Relaxed structures: InGaS3

A uniaxial stress strained InGaS3 along [0001]. Positive strain is tensile. The atoms and the rest of the lattice relaxed, so that the only stress is the imposed one.

InGaS3 (P61), -1.5% uniaxial strain along [0001], relaxed in HSE06 (VASP):
{"group": "P6_1", "cell": {"a": 6.821, "c": 17.863}, "sites": [["Ga", "6a", 0.0151, 0.3313, 0.6393], ["In", "6a", 0.0034, 0.3331, 0.0005], ["S", "6a", 0, 0.2961, 0.5105], ["S", "6a", 0.0271, 0.6623, 0.3521], ["S", "6a", 0.0348, 0.3654, 0.1498]]}

InGaS3 (P61), -1.5% uniaxial strain along [0001], relaxed in PBEsol (GPAW):
{"group": "P6_1", "cell": {"a": 6.73, "c": 17.708}, "sites": [["Ga", "6a", 0.0092, 0.3267, 0.6403], ["In", "6a", 0.0081, 0.3349, 0.0004], ["S", "6a", 0.0184, 0.7169, 0.0098], ["S", "6a", 0.0243, 0.653, 0.3511], ["S", "6a", 0.0493, 0.3677, 0.1507]]}

InGaS3 (P61), -1.5% uniaxial strain along [0001], relaxed in r2SCAN (VASP):
{"group": "P6_1", "cell": {"a": 6.798, "c": 17.795}, "sites": [["Ga", "6a", 0.0137, 0.3281, 0.6393], ["In", "6a", 0.0065, 0.3357, 0.0005], ["S", "6a", 0.0063, 0.7108, 0.0102], ["S", "6a", 0.0258, 0.6594, 0.3514], ["S", "6a", 0.0395, 0.3696, 0.1509]]}

InGaS3 (P61), -3% uniaxial strain along [0001], relaxed in HSE06 (VASP):
{"group": "P6_1", "cell": {"a": 6.851, "c": 17.591}, "sites": [["Ga", "6a", 0.0134, 0.3283, 0.6397], ["In", "6a", 0.0063, 0.3359, 0.0007], ["S", "6a", 0.0028, 0.7059, 0.0093], ["S", "6a", 0.0243, 0.6632, 0.3511], ["S", "6a", 0.0339, 0.3684, 0.1515]]}

InGaS3 (P61), -3% uniaxial strain along [0001], relaxed in PBEsol (GPAW):
{"group": "P6_1", "cell": {"a": 6.758, "c": 17.438}, "sites": [["Ga", "6a", 0.0074, 0.323, 0.6409], ["In", "6a", 0.0116, 0.3386, 0.0006], ["S", "6a", 0.0207, 0.6535, 0.3497], ["S", "6a", 0.0221, 0.7197, 0.0087], ["S", "6a", 0.0485, 0.3712, 0.1525]]}

InGaS3 (P61), -3% uniaxial strain along [0001], relaxed in r2SCAN (VASP):
{"group": "P6_1", "cell": {"a": 6.825, "c": 17.524}, "sites": [["Ga", "6a", 0.0131, 0.3254, 0.6396], ["In", "6a", 0.0091, 0.3388, 0.0008], ["S", "6a", 0.0088, 0.7131, 0.009], ["S", "6a", 0.0226, 0.6593, 0.3503], ["S", "6a", 0.0382, 0.3726, 0.1526]]}

InGaS3 (P61), -4.5% uniaxial strain along [0001], relaxed in HSE06 (VASP):
{"group": "P6_1", "cell": {"a": 6.885, "c": 17.319}, "sites": [["Ga", "6a", 0.0121, 0.3254, 0.6401], ["In", "6a", 0.0091, 0.3387, 0.001], ["S", "6a", 0.005, 0.7075, 0.0081], ["S", "6a", 0.0215, 0.6641, 0.35], ["S", "6a", 0.0325, 0.3713, 0.1531]]}

InGaS3 (P61), -4.5% uniaxial strain along [0001], relaxed in PBEsol (GPAW):
{"group": "P6_1", "cell": {"a": 6.788, "c": 17.168}, "sites": [["Ga", "6a", 0.0056, 0.3197, 0.6416], ["In", "6a", 0.0148, 0.3419, 0.0007], ["S", "6a", 0.0176, 0.6545, 0.3483], ["S", "6a", 0.0252, 0.7219, 0.0076], ["S", "6a", 0.0475, 0.3743, 0.1542]]}

InGaS3 (P61), -4.5% uniaxial strain along [0001], relaxed in r2SCAN (VASP):
{"group": "P6_1", "cell": {"a": 6.862, "c": 17.253}, "sites": [["Ga", "6a", 0.0107, 0.3223, 0.64], ["In", "6a", 0.0118, 0.3411, 0.0011], ["S", "6a", 0.0112, 0.7142, 0.0077], ["S", "6a", 0.0206, 0.6614, 0.3494], ["S", "6a", 0.0372, 0.3754, 0.1541]]}

InGaS3 (P61), -4.5% uniaxial strain along [0001], other dimensions held, relaxed in HSE06 (VASP):
{"group": "P6_1", "cell": {"a": 6.788, "c": 17.319}, "sites": [["Ga", "6a", 0.0099, 0.3229, 0.6404], ["In", "6a", 0.0121, 0.3404, 0.0006], ["S", "6a", 0.0138, 0.7149, 0.0086], ["S", "6a", 0.0202, 0.6593, 0.3494], ["S", "6a", 0.0404, 0.3737, 0.1533]]}

InGaS3 (P61), -4.5% uniaxial strain along [0001], other dimensions held, relaxed in PBEsol (GPAW):
{"group": "P6_1", "cell": {"a": 6.704, "c": 17.168}, "sites": [["Ga", "6a", 0.0037, 0.3171, 0.6418], ["In", "6a", 0.0179, 0.3437, 0.0005], ["S", "6a", 0.016, 0.6503, 0.3478], ["S", "6a", 0.0333, 0.7287, 0.008], ["S", "6a", 0.0545, 0.3767, 0.1543]]}

InGaS3 (P61), -4.5% uniaxial strain along [0001], other dimensions held, relaxed in r2SCAN (VASP):
{"group": "P6_1", "cell": {"a": 6.769, "c": 17.253}, "sites": [["Ga", "6a", 0.0081, 0.3195, 0.6404], ["In", "6a", 0.0154, 0.3428, 0.0007], ["S", "6a", 0.0193, 0.6575, 0.3487], ["S", "6a", 0.0198, 0.7211, 0.0083], ["S", "6a", 0.0453, 0.3782, 0.1542]]}
